Relaxed structures from a DFT study of an O vacancy near the interface of amorphous HfO2 on amorphous In3GaZn2O8

They can include metastable forms and reference structures, such as a clean host or a free molecule. Learned potentials proposed many of the starting structures, and made any amorphous part.

A reaction's end (Ga10HHf40In30O159Zn20, charge +1), relaxed in r2SCAN:
260
Lattice="11 0 0 0 11 0 0 0 26.6804" pbc="T T T"
O 4.345 5.745 0.333
In 1.722 9.257 0.262
O 5.06 0.023 0.517
Ga 0.844 4.089 0.746
O 3.47 8.263 0.73
In 9.631 1.841 0.944
O 10.519 5.404 0.927
Zn 5.051 1.888 1.075
O 0.397 7.801 1.138
O 7.004 5.304 1.43
Zn 6.903 7.392 1.419
O 7.42 9.654 1.474
O 8.85 7.341 1.584
In 9.612 9.386 1.795
O 0.576 2.62 1.912
In 4.868 9.507 1.948
O 0.698 10.227 1.907
In 1.884 0.968 1.972
O 1.94 5.048 2.004
In 3.658 6.509 2.116
Zn 7.217 0.434 2.232
In 8.879 5.274 2.348
O 3.563 2.183 2.416
Zn 5.907 4.123 2.436
Ga 0.729 6.458 2.406
O 9.233 0.411 2.465
O 6.413 2.28 2.506
O 9.14 3.209 2.774
O 5.391 7.612 2.766
O 3.136 10.426 2.923
Zn 3.022 3.807 3.327
O 2.113 7.338 3.303
O 4.601 5.023 3.477
O 5.797 10.713 3.522
O 10.511 5.923 3.681
In 1.546 9.256 3.68
Zn 4.265 0.874 3.799
O 10.265 9.092 3.907
Zn 7.732 2.448 3.955
In 10.991 3.42 3.975
O 0.695 1.314 4.25
O 7.895 5.63 4.257
In 9.958 0.15 4.482
In 5.783 6.572 4.656
In 9.254 7.378 4.702
O 1.85 3.95 4.836
O 8.013 0.698 4.923
O 7.295 8.085 4.914
In 6.652 9.946 5.293
O 3.526 1.398 5.453
O 7.057 3.108 5.68
O 9.8 3.695 5.652
O 3.851 6.917 5.673
O 1.87 9.321 5.735
Ga 8.088 4.666 5.877
In 1.562 1.218 6.194
In 2.605 5.296 6.237
O 4.756 9.742 6.306
O 6.313 5.508 6.38
O 10.674 0.073 6.489
Ga 3.377 8.491 6.49
O 9.905 7.936 6.612
Ga 4.278 0.453 6.853
In 7.635 1.42 6.917
Zn 5.492 3.597 6.868
Zn 0.324 9.203 6.909
O 7.477 10.35 7.192
O 5.585 1.589 7.423
O 3.819 4.249 7.515
O 8.826 5.343 7.483
O 0.999 5.603 7.51
In 10.589 4.001 7.639
O 2.765 0.356 7.869
O 0.86 2.285 7.906
Ga 9.092 7.089 7.985
O 9.069 2.321 8.059
Zn 6.303 6.072 8.174
O 2.893 8.11 8.237
In 10.346 0.622 8.521
O 6.334 4.082 8.837
O 7.476 7.563 8.785
O 0.583 9.82 8.779
Zn 1.549 6.746 8.975
In 7.049 9.706 9.095
Zn 2.143 1.931 9.337
Zn 5.43 1.297 9.422
O 10.232 7.117 9.486
In 2.757 9.83 9.463
In 4.298 4.433 9.575
O 4.99 10.364 9.606
O 7.305 1.112 9.703
In 8.014 3.292 9.713
O 9.101 9.96 9.738
O 10.052 4.172 9.766
O 5.217 6.417 9.823
O 3.996 2.415 9.893
Ga 10.682 8.917 10.15
O 2.629 5.607 10.241
O 10.439 1.17 10.501
O 1.387 8.006 10.636
O 2.315 0.431 10.713
Ga 9.817 5.769 10.715
In 6.905 7.039 10.988
In 3.703 7.176 11.13
O 1.647 2.928 11.176
O 8.046 5.335 11.184
O 6.688 9.087 11.186
In 8.562 0.533 11.262
H 8.911 7.651 11.495
In 10.613 2.981 11.618
O 3.558 9.149 11.587
Ga 5.17 10.105 11.595
O 8.489 2.7 11.73
Zn 0.791 0.351 11.849
In 3.561 1.885 11.934
O 10.789 9.615 11.98
O 4.052 4.047 12.088
In 2.024 4.743 12.117
O 10.859 5.234 12.141
O 5.445 0.879 12.232
O 5.364 6.75 12.543
In 1.322 8.313 12.765
Zn 8.035 4.195 12.9
In 9.045 8.739 12.995
O 10.786 1.433 13.135
O 2.56 6.57 13.148
O 8.116 10.69 13.066
Ga 4.963 5.084 13.268
O 2.567 0.952 13.54
O 5.207 9.839 13.67
O 6.388 4.092 13.797
O 10.65 7.475 13.778
O 1.16 3.881 13.925
Zn 5.845 8.024 14.011
O 7.694 7.686 14.085
Hf 6.34 0.422 14.243
Zn 3.365 10.342 14.33
O 9.199 4.552 14.392
Hf 10.948 5.576 14.362
O 2.22 8.747 14.637
Zn 9.742 0.648 14.672
Hf 1.142 1.979 14.704
O 4.286 5.292 14.992
O 5.177 1.926 15.089
O 8.042 0.441 15.416
Hf 3.113 6.993 15.352
O 0.459 10.912 15.367
Zn 8.273 6.726 15.589
O 10.395 2.384 15.653
O 4.87 7.973 15.684
Hf 5.796 3.9 15.782
O 1.459 5.903 15.798
O 2.432 2.364 16.212
O 9.981 5.95 16.227
O 5.81 10.752 16.17
O 3.084 10.709 16.274
O 7.459 2.813 16.383
Hf 9.244 3.849 16.424
O 6.915 5.463 16.379
Hf 1.341 9.726 16.69
Hf 4.313 1.192 16.848
O 7.629 7.951 17.056
Hf 5.799 8.938 17.212
Hf 7.779 0.933 17.341
O 4.614 3.409 17.338
O 2.463 7.823 17.253
O 10.777 8.284 17.375
O 0.133 4.113 17.567
Hf 0.631 6.411 17.642
O 9.471 10.697 17.668
Hf 2.021 3.321 17.901
O 9.231 2.099 18.241
O 8.625 4.667 18.197
O 5.925 1.28 18.308
Hf 9.03 8.819 18.346
Hf 7.069 6.026 18.35
O 5.293 7.396 18.435
O 4.476 9.915 18.522
O 7.211 10.04 18.523
O 1.276 10.675 18.473
O 3.345 1.872 18.668
O 2.174 5.192 18.701
O 0.884 2.151 19.116
Hf 10.476 0.579 19.235
O 5.97 4.811 19.331
Hf 5.223 2.999 19.442
Hf 10.049 3.696 19.427
Hf 3.607 8.163 19.398
O 10.677 5.885 19.49
O 8.334 7.198 19.494
O 1.496 7.736 19.745
O 10.005 9.493 20.003
Hf 5.892 10.713 20.042
Hf 2.49 0.683 20.099
O 6.818 2.432 20.494
Hf 1.526 5.791 20.635
O 4.506 1.049 20.727
O 9.813 1.96 20.702
O 8.704 4.514 20.72
O 3.625 6.574 20.653
O 2.711 9.725 20.748
O 5.069 9.042 20.906
O 0.623 0.197 21.007
O 0.478 4.007 21.033
O 4.279 3.695 21.136
Hf 9.292 6.357 21.141
Hf 0.697 9.083 21.198
O 7.32 10.661 21.393
O 2.289 1.937 21.719
O 0.101 6.989 21.875
Hf 7.49 3.477 21.983
Hf 0.303 2.156 22.084
O 8.028 7.621 22.094
Hf 4.398 5.497 22.218
O 6.413 5.2 22.383
O 2.256 5.641 22.533
Hf 3.899 9.142 22.603
Hf 4.145 2.157 22.652
Hf 8.205 9.533 22.672
O 1.959 8.568 22.829
O 10.221 9.406 22.801
O 4.194 0.041 23.117
O 8.865 5.377 23.079
O 6.189 2.361 23.249
O 8.9 2.615 23.271
O 4.798 7.372 23.274
O 4.035 4.059 23.625
O 0.601 0.681 23.724
O 0.438 3.261 23.814
Hf 7.263 6.587 23.801
Hf 1.352 6.867 23.827
O 7.273 8.648 24.271
O 8.615 10.923 24.261
Hf 9.726 4.212 24.539
O 3.213 1.844 24.561
Hf 7.522 1.71 24.678
Hf 10.511 10.254 24.693
O 6.134 0.191 24.924
O 10.934 5.911 24.912
O 3.743 9.205 24.862
O 5.759 5.798 25.001
O 2.805 6.305 25.054
O 0.585 8.505 25.245
Hf 4.127 0.127 25.263
Hf 1.175 1.904 25.266
O 8.05 3.511 25.49
O 8.407 6.266 25.496
Hf 3.866 4.318 25.597
Hf 4.486 7.384 25.592
Hf 7.287 9.893 26.074
O 10.844 0.577 26.201
O 10.605 3.138 26.199
O 9.292 9.152 26.219
O 5.304 3.153 26.348
O 2.177 3.513 26.288
Zn 6.771 4.694 26.302
Hf 10.033 7.116 26.356
O 2.383 0.316 26.509
O 7.925 0.969 26.65
O 6.034 8.301 26.565

A reaction's end (Ga10HHf40In30O159Zn20, charge +1), relaxed in r2SCAN:
260
Lattice="11 0 0 0 11 0 0 0 26.6804" pbc="T T T"
O 4.334 5.722 0.34
In 1.731 9.255 0.255
O 5.064 0.006 0.52
Ga 0.855 4.085 0.737
O 3.466 8.245 0.742
In 9.629 1.841 0.925
O 10.536 5.404 0.924
Zn 5.047 1.879 1.052
O 0.394 7.803 1.137
O 6.984 5.29 1.432
Zn 6.911 7.389 1.422
O 7.441 9.629 1.468
O 8.858 7.328 1.61
In 9.631 9.387 1.783
O 0.561 2.626 1.894
O 0.721 10.221 1.91
In 1.88 0.973 2
In 4.869 9.489 1.952
O 1.933 5.011 2.051
In 3.663 6.484 2.123
Zn 7.23 0.417 2.202
In 8.87 5.262 2.321
O 3.557 2.196 2.395
Ga 0.731 6.453 2.391
O 9.248 0.412 2.454
O 6.373 2.249 2.528
Zn 5.902 4.104 2.451
O 9.119 3.202 2.751
O 5.396 7.595 2.778
O 3.163 10.434 2.937
O 2.116 7.32 3.3
Zn 3.025 3.784 3.378
O 4.591 5.005 3.496
O 5.842 10.678 3.519
Zn 4.35 0.897 3.74
O 10.528 5.883 3.672
In 1.576 9.248 3.678
Zn 7.737 2.402 3.94
In 10.982 3.462 3.923
O 10.282 9.102 3.89
O 0.746 1.343 4.167
O 7.895 5.633 4.228
In 10.014 0.173 4.46
In 5.789 6.564 4.662
In 9.274 7.382 4.651
O 8.06 0.676 4.928
O 1.857 3.842 4.945
O 7.313 8.059 4.973
In 6.687 9.939 5.31
O 3.64 1.489 5.389
O 9.826 3.708 5.626
O 7.077 3.079 5.656
O 3.866 6.915 5.7
O 1.873 9.264 5.727
Ga 8.076 4.646 5.827
In 1.656 1.532 6.074
In 2.621 5.308 6.276
O 4.76 9.772 6.298
O 10.787 0.209 6.443
O 6.289 5.463 6.365
Ga 3.391 8.504 6.484
O 9.944 7.998 6.557
Ga 4.294 0.497 6.806
In 7.677 1.409 6.923
Zn 5.496 3.58 6.868
Zn 0.329 9.309 6.892
O 7.526 10.345 7.207
O 5.62 1.59 7.415
O 8.822 5.411 7.378
O 3.813 4.238 7.55
O 1.014 5.719 7.532
In 10.579 4.137 7.604
O 2.748 0.504 7.781
Ga 8.926 7.187 7.79
O 0.937 2.477 7.863
O 9.085 2.392 8.035
Zn 6.285 6.06 8.172
O 2.927 8.184 8.254
In 10.551 0.871 8.426
O 7.337 7.654 8.576
O 6.352 4.06 8.798
O 0.586 9.957 8.761
Zn 1.631 6.813 8.997
In 6.973 9.725 9.095
Zn 2.233 2.037 9.303
Zn 5.482 1.35 9.416
In 2.804 9.963 9.362
O 9.769 7.129 9.534
In 4.345 4.47 9.607
O 4.92 10.46 9.566
O 7.353 1.023 9.659
In 8.012 3.276 9.721
O 10.072 4.181 9.726
O 4.063 2.464 9.923
O 5.316 6.386 9.91
H 9.184 7.828 9.934
O 9.02 9.646 10.022
O 2.692 5.679 10.263
Ga 10.818 9.217 10.269
O 10.445 1.068 10.456
O 1.079 7.867 10.598
O 2.338 0.511 10.658
Ga 9.748 5.685 10.767
O 1.661 2.972 11.122
In 6.979 7.039 11.124
O 6.481 9.085 11.102
O 7.99 5.181 11.174
In 3.818 7.188 11.192
In 8.577 0.453 11.263
O 3.404 9.151 11.488
In 10.628 2.915 11.557
Ga 5.04 10.136 11.583
O 8.504 2.616 11.699
Zn 0.964 0.38 11.992
In 3.57 1.937 11.953
O 4.032 4.072 12.119
In 2.004 4.773 12.106
O 10.831 5.141 12.143
O 10.914 9.711 12.113
O 5.413 0.888 12.235
O 5.399 6.75 12.634
In 1.281 8.245 12.767
In 8.917 8.494 12.763
Zn 8.009 4.066 12.914
O 10.757 1.458 13.119
O 2.601 6.587 13.121
O 8.121 10.646 13.079
Ga 4.95 5.08 13.319
O 2.484 0.919 13.48
O 5.103 9.825 13.624
O 10.612 7.365 13.713
O 6.358 4.05 13.821
O 1.168 3.868 13.922
Zn 5.845 8.061 14.068
Hf 6.316 0.375 14.236
O 7.696 7.964 14.336
Zn 3.292 10.329 14.334
O 9.137 4.536 14.402
Hf 10.911 5.509 14.374
Zn 9.673 0.464 14.502
Hf 1.048 1.975 14.737
O 2.158 8.718 14.665
O 4.266 5.284 15.032
O 5.167 1.892 15.098
O 8.014 0.506 15.403
Hf 3.087 6.989 15.382
O 0.395 10.903 15.354
Zn 8.276 6.746 15.614
O 10.353 2.406 15.66
O 4.831 7.969 15.715
Hf 5.775 3.883 15.809
O 1.432 5.888 15.799
O 5.781 10.696 16.145
O 2.397 2.33 16.206
O 9.956 5.922 16.24
O 3.035 10.691 16.268
O 7.418 2.815 16.444
Hf 9.199 3.845 16.445
O 6.918 5.442 16.39
Hf 1.284 9.71 16.674
Hf 4.291 1.153 16.843
O 7.601 7.896 17.143
Hf 5.792 8.912 17.23
Hf 7.778 0.923 17.336
O 4.562 3.389 17.341
O 2.435 7.804 17.275
O 10.749 8.258 17.382
O 0.123 4.103 17.582
Hf 0.609 6.382 17.647
O 9.463 10.672 17.671
Hf 2.019 3.301 17.895
O 9.226 2.082 18.247
O 8.615 4.657 18.233
O 5.907 1.256 18.293
Hf 7.063 6.013 18.366
O 5.26 7.373 18.447
Hf 9.013 8.801 18.371
O 4.461 9.904 18.52
O 7.204 10.034 18.528
O 1.255 10.652 18.469
O 3.33 1.839 18.662
O 2.163 5.176 18.707
O 0.877 2.133 19.119
Hf 10.466 0.561 19.233
O 5.948 4.784 19.325
Hf 5.205 2.974 19.432
Hf 10.049 3.677 19.436
Hf 3.578 8.149 19.384
O 10.667 5.865 19.509
O 8.325 7.176 19.532
O 1.473 7.72 19.756
O 9.988 9.482 20.022
Hf 5.887 10.704 20.044
Hf 2.478 0.659 20.095
O 6.803 2.402 20.488
Hf 1.518 5.774 20.638
O 4.495 1.034 20.725
O 9.806 1.94 20.708
O 8.71 4.488 20.748
O 3.609 6.572 20.658
O 2.701 9.704 20.748
O 5.065 9.036 20.907
O 0.616 0.179 21.008
O 0.479 3.985 21.041
O 4.269 3.678 21.132
Hf 9.285 6.337 21.161
Hf 0.687 9.066 21.204
O 7.311 10.651 21.401
O 2.284 1.915 21.717
O 0.094 6.973 21.892
Hf 7.47 3.451 21.974
Hf 0.302 2.136 22.08
O 8.021 7.611 22.112
Hf 4.393 5.482 22.206
O 6.408 5.185 22.38
O 2.253 5.625 22.537
Hf 4.135 2.14 22.646
Hf 3.897 9.123 22.596
Hf 8.195 9.524 22.678
O 1.955 8.555 22.833
O 10.211 9.395 22.81
O 4.186 0.021 23.118
O 8.853 5.375 23.103
O 6.177 2.344 23.254
O 8.881 2.604 23.275
O 4.798 7.356 23.278
O 4.031 4.046 23.616
O 0.602 0.665 23.729
O 0.434 3.242 23.809
Hf 7.25 6.578 23.806
Hf 1.349 6.853 23.825
O 7.259 8.641 24.279
O 8.606 10.916 24.273
Hf 9.727 4.189 24.531
O 3.212 1.833 24.558
Hf 7.507 1.705 24.686
Hf 10.506 10.243 24.694
O 6.127 0.179 24.928
O 10.923 5.901 24.908
O 3.734 9.189 24.872
O 5.747 5.779 25.007
O 2.8 6.291 25.058
O 0.583 8.494 25.248
Hf 4.122 0.113 25.26
Hf 1.177 1.89 25.267
O 8.062 3.496 25.51
O 8.388 6.276 25.519
Hf 3.876 4.302 25.586
Hf 4.477 7.369 25.598
Hf 7.281 9.877 26.072
O 10.84 0.568 26.204
O 10.613 3.134 26.191
O 9.291 9.139 26.219
O 5.32 3.129 26.321
O 2.184 3.507 26.283
Zn 6.777 4.687 26.301
Hf 10.033 7.109 26.347
O 2.384 0.313 26.51
O 6.025 8.288 26.576
O 7.908 0.958 26.665

A reaction's end (Ga10HHf40In30O159Zn20, charge +1), relaxed in HSE06:
260
Lattice="11 0 0 0 11 0 0 0 26.6804" pbc="T T T"
O 4.341 5.794 0.331
In 1.718 9.255 0.265
O 5.042 0.049 0.536
O 3.475 8.296 0.724
Ga 0.836 4.087 0.758
In 9.649 1.833 0.946
O 10.52 5.41 0.935
Zn 5.051 1.904 1.103
O 0.405 7.804 1.13
O 7.035 5.324 1.429
Zn 6.905 7.41 1.419
O 7.437 9.675 1.464
O 8.858 7.363 1.569
In 9.612 9.401 1.795
In 1.905 0.962 1.923
O 0.595 2.602 1.913
In 4.854 9.527 1.95
O 0.696 10.232 1.904
O 1.941 5.068 1.987
In 3.662 6.538 2.112
Zn 7.215 0.437 2.25
O 3.552 2.182 2.433
Zn 5.921 4.144 2.412
In 8.895 5.293 2.361
Ga 0.731 6.468 2.403
O 9.237 0.423 2.469
O 6.435 2.299 2.51
O 9.174 3.233 2.788
O 5.385 7.639 2.765
O 3.116 10.43 2.915
Zn 3.021 3.836 3.301
O 2.117 7.366 3.273
O 4.611 5.048 3.449
O 5.777 10.72 3.529
O 10.498 5.987 3.672
In 1.533 9.264 3.671
Zn 4.226 0.866 3.817
O 10.252 9.111 3.903
Zn 7.752 2.461 3.957
In 0 3.394 3.997
O 0.654 1.327 4.306
O 7.903 5.645 4.263
In 9.943 0.148 4.492
In 5.777 6.577 4.654
In 9.242 7.401 4.702
O 1.844 4.012 4.799
O 8.004 0.689 4.921
O 7.281 8.095 4.9
In 6.629 9.943 5.29
O 3.48 1.369 5.474
O 7.078 3.113 5.686
O 9.815 3.724 5.658
O 3.836 6.911 5.671
O 1.85 9.312 5.72
Ga 8.096 4.676 5.876
In 1.535 1.154 6.225
In 2.597 5.29 6.242
O 4.734 9.742 6.288
O 6.316 5.516 6.366
O 10.647 0.042 6.504
Ga 3.36 8.489 6.476
O 9.893 7.911 6.614
Ga 4.265 0.444 6.863
In 7.621 1.412 6.905
Zn 5.506 3.603 6.87
Zn 0.311 9.183 6.916
O 7.432 10.355 7.187
O 5.576 1.587 7.405
O 3.836 4.275 7.508
O 8.82 5.33 7.492
O 1.01 5.571 7.532
In 10.587 3.983 7.638
O 2.758 0.331 7.883
O 0.845 2.258 7.905
O 9.06 2.287 8.045
Ga 9.082 7.073 7.991
Zn 6.306 6.058 8.172
O 2.875 8.119 8.22
In 10.325 0.599 8.531
O 6.34 4.071 8.845
O 7.463 7.561 8.77
O 0.566 9.807 8.789
Zn 1.575 6.733 8.983
In 7.042 9.694 9.086
Zn 2.132 1.911 9.347
Zn 5.423 1.296 9.409
O 10.194 7.108 9.506
In 2.753 9.812 9.47
In 4.298 4.424 9.562
O 5 10.367 9.585
O 7.298 1.128 9.716
In 8.016 3.263 9.697
O 9.085 9.962 9.73
O 10.035 4.142 9.752
O 5.218 6.392 9.834
O 3.989 2.419 9.894
Ga 10.665 8.904 10.154
O 2.649 5.596 10.254
O 10.422 1.151 10.505
O 1.364 7.987 10.637
O 2.316 0.411 10.72
Ga 9.815 5.731 10.703
In 6.899 7.031 10.975
O 1.634 2.912 11.17
O 8.053 5.354 11.197
In 3.721 7.143 11.16
O 6.668 9.069 11.161
In 8.546 0.531 11.258
H 8.867 7.69 11.483
O 3.574 9.119 11.527
In 10.61 2.955 11.615
Ga 5.166 10.096 11.573
O 8.495 2.701 11.715
Zn 0.78 0.333 11.847
In 3.557 1.873 11.926
O 10.781 9.595 11.982
O 4.037 4.022 12.11
In 2.024 4.716 12.109
O 10.861 5.195 12.122
O 5.426 0.861 12.225
O 5.377 6.725 12.55
In 1.291 8.265 12.75
Zn 8.022 4.183 12.895
In 9.028 8.732 12.985
O 8.096 10.681 13.044
O 10.792 1.426 13.139
O 2.566 6.55 13.12
Ga 4.951 5.064 13.278
O 2.578 0.957 13.537
O 10.628 7.436 13.742
O 5.195 9.831 13.66
O 6.379 4.08 13.803
O 1.164 3.867 13.911
Zn 5.839 8.018 14.012
O 7.697 7.747 14.137
Hf 6.337 0.404 14.235
Hf 10.938 5.543 14.341
Zn 3.351 10.332 14.328
O 9.195 4.528 14.39
O 2.212 8.733 14.588
Zn 9.754 0.658 14.7
Hf 1.154 1.966 14.698
O 4.29 5.29 14.999
O 5.191 1.913 15.097
Hf 3.097 6.991 15.337
O 8.038 0.446 15.407
O 0.472 10.912 15.38
Zn 8.272 6.732 15.601
O 10.412 2.389 15.653
O 4.853 7.967 15.689
Hf 5.801 3.896 15.786
O 1.45 5.882 15.765
O 2.437 2.352 16.215
O 9.985 5.937 16.208
O 5.816 10.745 16.174
O 3.09 10.693 16.278
O 7.462 2.81 16.394
Hf 9.247 3.84 16.427
O 6.922 5.455 16.387
Hf 1.346 9.72 16.706
Hf 4.315 1.191 16.847
O 7.623 7.938 17.086
O 2.404 7.812 17.194
Hf 5.793 8.928 17.211
Hf 7.776 0.929 17.335
O 4.62 3.389 17.335
O 10.759 8.278 17.385
O 0.135 4.114 17.567
Hf 0.624 6.401 17.606
O 9.46 10.698 17.682
Hf 2.022 3.319 17.896
O 9.239 2.101 18.235
O 8.643 4.677 18.195
O 5.927 1.273 18.317
Hf 7.08 6.022 18.355
O 5.297 7.398 18.448
Hf 9.026 8.82 18.364
O 4.485 9.905 18.533
O 7.205 10.037 18.522
O 1.274 10.678 18.48
O 3.349 1.88 18.672
O 2.169 5.193 18.685
O 0.891 2.155 19.117
Hf 10.479 0.586 19.235
O 5.975 4.798 19.31
Hf 10.057 3.701 19.426
Hf 5.228 2.994 19.45
O 10.696 5.902 19.488
O 8.341 7.197 19.508
Hf 3.657 8.17 19.466
O 1.548 7.757 19.775
O 10.017 9.502 20.007
Hf 5.888 10.715 20.036
Hf 2.488 0.699 20.106
O 6.819 2.435 20.506
Hf 1.54 5.804 20.623
O 4.507 1.05 20.729
O 9.825 1.971 20.696
O 8.708 4.519 20.715
O 3.645 6.542 20.657
O 2.718 9.754 20.779
O 5.057 9.033 20.917
O 0.626 0.213 21.005
O 0.481 4.019 21.026
Hf 9.31 6.355 21.14
O 4.308 3.696 21.16
Hf 0.71 9.096 21.202
O 7.309 10.634 21.387
O 2.296 1.949 21.725
O 0.117 7 21.871
Hf 7.49 3.492 21.985
Hf 0.31 2.173 22.08
O 8.055 7.618 22.104
Hf 4.398 5.5 22.247
O 6.418 5.216 22.392
O 2.259 5.648 22.529
Hf 3.896 9.164 22.63
Hf 4.154 2.165 22.663
Hf 8.217 9.531 22.669
O 1.964 8.578 22.838
O 10.232 9.413 22.803
O 4.213 0.059 23.133
O 8.872 5.372 23.07
O 6.199 2.37 23.257
O 8.899 2.628 23.27
O 4.79 7.389 23.277
O 4.039 4.059 23.647
O 0.599 0.698 23.72
O 0.427 3.27 23.817
Hf 7.28 6.59 23.8
Hf 1.355 6.872 23.821
O 7.292 8.65 24.268
O 8.623 10.92 24.253
O 3.213 1.844 24.573
Hf 9.719 4.231 24.551
Hf 7.542 1.712 24.67
Hf 10.524 10.263 24.69
O 6.145 0.206 24.948
O 10.944 5.923 24.915
O 3.753 9.225 24.857
O 5.767 5.825 25.004
O 2.818 6.319 25.044
O 0.597 8.519 25.247
Hf 4.136 0.141 25.277
Hf 1.172 1.923 25.255
O 8.039 3.517 25.477
O 8.433 6.248 25.481
Hf 3.849 4.356 25.613
Hf 4.497 7.408 25.592
Hf 7.312 9.903 26.07
O 10.855 0.591 26.191
O 10.597 3.145 26.209
O 9.311 9.161 26.216
O 2.165 3.528 26.286
Zn 6.772 4.705 26.303
O 5.272 3.217 26.416
Hf 10.039 7.124 26.364
O 2.38 0.307 26.51
O 7.957 0.978 26.634
O 6.044 8.328 26.559
